Relaxed structures: Fm-3m PbS(100) on I4/mmm CaO2(001)

5 cells of PbS(100) on 8 of CaO2(001), with [031] along [110]; the film is strained by −1.5% and −1.5% in the plane and +0.7% along its normal. The learned potential PET-MAD placed the film on the substrate, for up to three pairs of terminations. DFT then relaxed up to 6 Å on each side of the interface, with the rest of the substrate held and the rest of the film rigid, and the same atoms of each slab alone.

The interface (48 Ca, 96 O, 40 Pb and 40 S atoms), relaxed in r2SCAN+rVV10:
224
Lattice="6.5462 6.5462 0 -6.5462 6.5462 0 0 0 56" pbc="T T F"
O -0.003 3.264 7.111
O -3.276 6.537 7.111
O -0.002 6.537 7.111
O 3.271 6.537 7.111
O -3.276 9.81 7.111
O -0.003 9.81 7.111
O 3.271 9.81 7.111
O -0.002 13.084 7.111
Ca -1.639 4.902 7.933
Ca 1.634 4.902 7.933
Ca -4.912 8.175 7.933
Ca -1.639 8.175 7.933
Ca 1.634 8.175 7.933
Ca 4.907 8.176 7.933
Ca -1.639 11.449 7.933
Ca 1.634 11.449 7.933
O 0 3.267 8.62
O -3.273 6.54 8.62
O 0 6.54 8.62
O 3.273 6.54 8.62
O -3.273 9.813 8.62
O 0 9.813 8.62
O 3.273 9.813 8.62
O 0 13.086 8.62
O 1.622 1.641 10.473
O -1.651 4.914 10.473
O 1.622 4.914 10.473
O 4.895 4.914 10.473
O -1.651 8.188 10.473
O 1.622 8.188 10.473
O 4.895 8.188 10.473
O 1.622 11.461 10.473
Ca -0.01 3.274 11.235
Ca 3.263 3.274 11.235
Ca -3.283 6.547 11.235
Ca -0.01 6.547 11.235
Ca 3.264 6.547 11.235
Ca 6.537 6.547 11.235
Ca -0.01 9.82 11.235
Ca 3.264 9.82 11.235
O -1.637 1.637 11.97
O 1.637 1.637 11.97
O -4.91 4.91 11.97
O -1.637 4.91 11.97
O 1.637 4.91 11.97
O 4.91 4.91 11.97
O -1.637 8.183 11.97
O 1.637 8.183 11.97
O 0 0 13.784
O -3.273 3.273 13.784
O 0 3.273 13.784
O 3.273 3.273 13.784
O -3.273 6.546 13.784
O 0 6.546 13.784
O 3.273 6.546 13.784
O 0 9.819 13.784
Ca -1.637 1.637 14.536
Ca 1.637 1.637 14.536
Ca -4.91 4.91 14.536
Ca -1.637 4.91 14.536
Ca 1.637 4.91 14.536
Ca 4.91 4.91 14.536
Ca -1.637 8.183 14.536
Ca 1.637 8.183 14.536
O 0 0 15.287
O -3.273 3.273 15.287
O 0 3.273 15.287
O 3.273 3.273 15.287
O -3.273 6.546 15.287
O 0 6.546 15.287
O 3.273 6.546 15.287
O 0 9.819 15.287
O -1.637 1.637 17.101
O 1.637 1.637 17.101
O -4.91 4.91 17.101
O -1.637 4.91 17.101
O 1.637 4.91 17.101
O 4.91 4.91 17.101
O -1.637 8.183 17.101
O 1.637 8.183 17.101
Ca 0 0 17.852
Ca -3.273 3.273 17.852
Ca 0 3.273 17.852
Ca 3.273 3.273 17.852
Ca -3.273 6.546 17.852
Ca 0 6.546 17.852
Ca 3.273 6.546 17.852
Ca 0 9.819 17.852
O -1.637 1.637 18.604
O 1.637 1.637 18.604
O -4.91 4.91 18.604
O -1.637 4.91 18.604
O 1.637 4.91 18.604
O 4.91 4.91 18.604
O -1.637 8.183 18.604
O 1.637 8.183 18.604
O 0 0 20.418
O -3.273 3.273 20.418
O 0 3.273 20.418
O 3.273 3.273 20.418
O -3.273 6.546 20.418
O 0 6.546 20.418
O 3.273 6.546 20.418
O 0 9.819 20.418
Ca -1.629 1.636 21.172
Ca 1.625 1.63 21.175
Ca -1.625 4.889 21.179
Ca 1.626 4.884 21.175
Ca 4.902 4.901 21.165
Ca -1.64 8.163 21.162
Ca 1.643 8.163 21.169
Ca 1.641 11.447 21.162
O -0.002 3.248 21.915
O -3.27 6.52 21.91
O 0.009 6.503 21.91
O 3.273 6.52 21.91
O -3.292 9.784 21.909
O 0 9.788 21.9
O 3.288 9.799 21.91
O -0.004 13.083 21.908
O -4.937 4.954 23.689
O -1.612 8.138 23.694
O 1.662 8.224 23.7
O -1.667 11.412 23.684
O -1.652 1.652 23.815
O 1.579 1.658 23.812
O -1.599 4.887 23.823
O 1.634 4.89 23.817
Ca -0.002 9.818 24.308
Ca -3.288 3.297 24.431
Ca -3.277 6.545 24.429
Ca 3.27 6.537 24.434
Ca 6.512 6.529 24.406
Ca 0.026 6.554 24.441
Ca -3.265 9.786 24.413
Ca -0.005 3.263 24.837
O -1.623 8.191 25.203
O 1.644 8.168 25.209
O -1.64 11.449 25.194
O 1.622 11.438 25.198
O 1.671 4.908 25.327
O -1.668 4.955 25.332
O -4.871 8.129 25.317
O 4.883 8.154 25.324
S -0.058 3.2 27.984
Pb 2.548 4.535 28.043
Pb -1.399 5.811 28.047
Pb -5.279 7.131 28.035
Pb 3.866 8.415 28.039
Pb -0.07 9.743 27.995
S -3.982 4.487 28.082
S 5.188 5.825 28.086
S 1.228 7.118 28.078
S -2.689 8.448 28.083
S -0.064 9.743 30.804
Pb -0.063 3.198 30.894
Pb -3.994 4.501 30.889
S 2.547 4.508 30.874
S -1.373 5.809 30.878
Pb 5.178 5.816 30.89
S -5.301 7.133 30.864
Pb 1.239 7.128 30.89
Pb -2.683 8.44 30.89
S 3.871 8.435 30.87
S -0.064 3.198 33.95
S -3.992 4.508 33.95
Pb 2.555 4.508 33.95
Pb -1.373 5.817 33.95
S 5.173 5.817 33.95
Pb -5.301 7.126 33.95
S 1.245 7.126 33.95
S -2.683 8.435 33.95
Pb 3.864 8.435 33.95
Pb -0.064 9.745 33.95
Pb -0.064 3.198 36.942
Pb -3.992 4.508 36.942
S 2.555 4.508 36.942
S -1.373 5.817 36.942
Pb 5.173 5.817 36.942
S -5.301 7.126 36.942
Pb 1.245 7.126 36.942
Pb -2.683 8.435 36.942
S 3.864 8.435 36.942
S -0.064 9.745 36.942
S -0.064 3.198 39.933
S -3.992 4.508 39.933
Pb 2.555 4.508 39.933
Pb -1.373 5.817 39.933
S 5.173 5.817 39.933
Pb -5.301 7.126 39.933
S 1.245 7.126 39.933
S -2.683 8.435 39.933
Pb 3.864 8.435 39.933
Pb -0.064 9.745 39.933
Pb -0.064 3.198 42.925
Pb -3.992 4.508 42.925
S 2.555 4.508 42.925
S -1.373 5.817 42.925
Pb 5.173 5.817 42.925
S -5.301 7.126 42.925
Pb 1.245 7.126 42.925
Pb -2.683 8.435 42.925
S 3.864 8.435 42.925
S -0.064 9.745 42.925
Pb 2.557 4.508 46.033
Pb -1.371 5.817 46.033
Pb -5.298 7.127 46.033
Pb 3.866 8.436 46.033
Pb -0.062 9.745 46.033
S -0.058 3.195 46.09
S -3.986 4.505 46.09
S 5.179 5.814 46.09
S 1.251 7.123 46.09
S -2.677 8.432 46.09
S 2.559 4.503 48.82
S -1.369 5.812 48.82
S -5.296 7.121 48.82
S 3.868 8.43 48.82
S -0.059 9.74 48.82
Pb -0.064 3.198 48.888
Pb -3.992 4.507 48.888
Pb 5.173 5.816 48.888
Pb 1.245 7.125 48.888
Pb -2.683 8.435 48.888

The strained slab of Fm-3m PbS(100) alone (40 Pb and 40 S atoms), relaxed in r2SCAN+rVV10:
80
Lattice="6.5462 6.5462 0 -6.5462 6.5462 0 0 0 34.56" pbc="T T F"
Pb 2.556 4.507 6.829
Pb -1.372 5.816 6.829
Pb -5.3 7.125 6.829
Pb 3.865 8.435 6.829
Pb -0.063 9.744 6.829
S -0.058 3.194 6.898
S -3.985 4.503 6.898
S 5.179 5.813 6.898
S 1.252 7.122 6.898
S -2.676 8.431 6.898
S 2.56 4.508 9.626
S -1.368 5.817 9.626
S -5.296 7.126 9.626
S 3.869 8.436 9.626
S -0.059 9.745 9.626
Pb -0.062 3.202 9.683
Pb -3.99 4.511 9.683
Pb 5.175 5.821 9.683
Pb 1.247 7.13 9.683
Pb -2.681 8.439 9.683
S -0.064 3.201 12.793
S -3.992 4.51 12.793
Pb 2.555 4.51 12.793
Pb -1.373 5.819 12.793
S 5.173 5.819 12.793
Pb -5.301 7.129 12.793
S 1.245 7.129 12.793
S -2.682 8.438 12.793
Pb 3.864 8.438 12.793
Pb -0.064 9.747 12.793
Pb -0.064 3.201 15.785
Pb -3.992 4.51 15.785
S 2.555 4.51 15.785
S -1.373 5.819 15.785
Pb 5.173 5.819 15.785
S -5.301 7.129 15.785
Pb 1.245 7.129 15.785
Pb -2.682 8.438 15.785
S 3.864 8.438 15.785
S -0.064 9.747 15.785
S -0.064 3.201 18.776
S -3.992 4.51 18.776
Pb 2.555 4.51 18.776
Pb -1.373 5.819 18.776
S 5.173 5.819 18.776
Pb -5.301 7.129 18.776
S 1.245 7.129 18.776
S -2.682 8.438 18.776
Pb 3.864 8.438 18.776
Pb -0.064 9.747 18.776
Pb -0.064 3.201 21.768
Pb -3.992 4.51 21.768
S 2.555 4.51 21.768
S -1.373 5.819 21.768
Pb 5.173 5.819 21.768
S -5.301 7.129 21.768
Pb 1.245 7.129 21.768
Pb -2.682 8.438 21.768
S 3.864 8.438 21.768
S -0.064 9.747 21.768
S -0.058 3.198 24.933
S -3.986 4.507 24.933
Pb 2.557 4.51 24.876
Pb -1.371 5.82 24.876
S 5.179 5.816 24.933
Pb -5.298 7.129 24.876
S 1.251 7.125 24.933
S -2.677 8.435 24.933
Pb 3.866 8.438 24.876
Pb -0.061 9.747 24.876
Pb -0.064 3.2 27.732
Pb -3.992 4.509 27.732
S 2.559 4.505 27.663
S -1.369 5.814 27.663
Pb 5.173 5.819 27.732
S -5.296 7.123 27.663
Pb 1.245 7.128 27.732
Pb -2.683 8.437 27.732
S 3.868 8.433 27.663
S -0.059 9.742 27.663
